Relaxed point defects in UZr6N14Li14 (P-3)

Each is one defect in a periodic cell, named by the atoms that it adds and removes. Nearby atoms may have rearranged, and its site needn't be the most stable one. Unless it was free, the lattice is the bulk crystal's, which may come from another functional.

One N vacancy (Li28N27U2Zr12, net moment 0.7 μB), relaxed in r2SCAN:
69
Lattice="4.3764 7.5801 0 -8.7527 0 0 -13.1291 -7.5801 10.8833" pbc="T T T"
Zr -0.644 3.277 0.016
Zr -3.764 4.279 0.016
Zr 1.833 5.418 0
U -4.355 7.574 -0.001
N -1.901 -0.362 1.216
N -8.102 1.824 1.224
N -2.514 2.882 1.229
N -5.634 3.953 1.219
N -0.005 5.055 1.225
N -3.099 6.119 1.22
Li -3.73 -0.803 2.112
Li -6.899 0.352 2.135
Li -1.278 1.467 2.109
Li -4.353 2.607 2.13
Li -7.486 3.633 2.076
Li -1.865 4.681 2.081
Li -5.029 5.734 2.11
Li -7.472 -1.5 3.336
Li -10.675 -0.351 3.339
Li -8.103 1.867 3.338
Li -0.015 5.035 3.347
Li -4.973 0.728 3.415
Li -2.499 2.89 3.366
Li -5.648 3.953 3.365
N -6.242 -2.907 4.226
N -9.385 -1.821 4.225
N -12.52 -0.726 4.223
N -6.856 0.361 4.225
N -10.005 1.458 4.23
N -4.376 2.526 4.231
N -7.498 3.627 4.226
Zr -8.115 -3.292 5.45
Zr -11.285 -2.194 5.426
Zr -5.586 -1.093 5.434
U -8.749 0.001 5.44
Zr -9.391 3.287 5.438
Zr -11.918 1.091 5.464
Zr -6.221 2.197 5.458
N -10.008 -3.624 6.661
N -13.126 -2.528 6.656
N -7.493 -1.457 6.656
N -10.645 -0.361 6.657
N -4.984 0.724 6.667
N -8.119 1.818 6.659
N -11.264 2.901 6.663
Li -11.858 -3.961 7.516
Li -14.984 -2.892 7.519
Li -9.403 -1.841 7.534
Li -12.532 -0.722 7.533
Li -10.048 1.481 7.546
Li -17.511 -5.06 7.552
Li -6.815 0.364 7.559
Li -12.517 -5.738 8.754
Li -15.646 -4.651 8.791
Li -9.995 -3.594 8.781
Li -13.104 -2.553 8.763
Li -16.257 -1.496 8.756
Li -10.663 -0.379 8.766
Li -13.728 0.728 8.845
N -14.414 -6.122 9.638
N -11.862 -3.968 9.629
N -14.984 -2.889 9.627
N -17.51 -5.037 9.665
N -9.38 -1.813 9.656
N -12.515 -0.732 9.663
N -15.606 0.365 9.675
Zr -16.209 -6.469 10.841
Zr -19.415 -5.304 10.816
Zr -14.37 -1.189 10.803
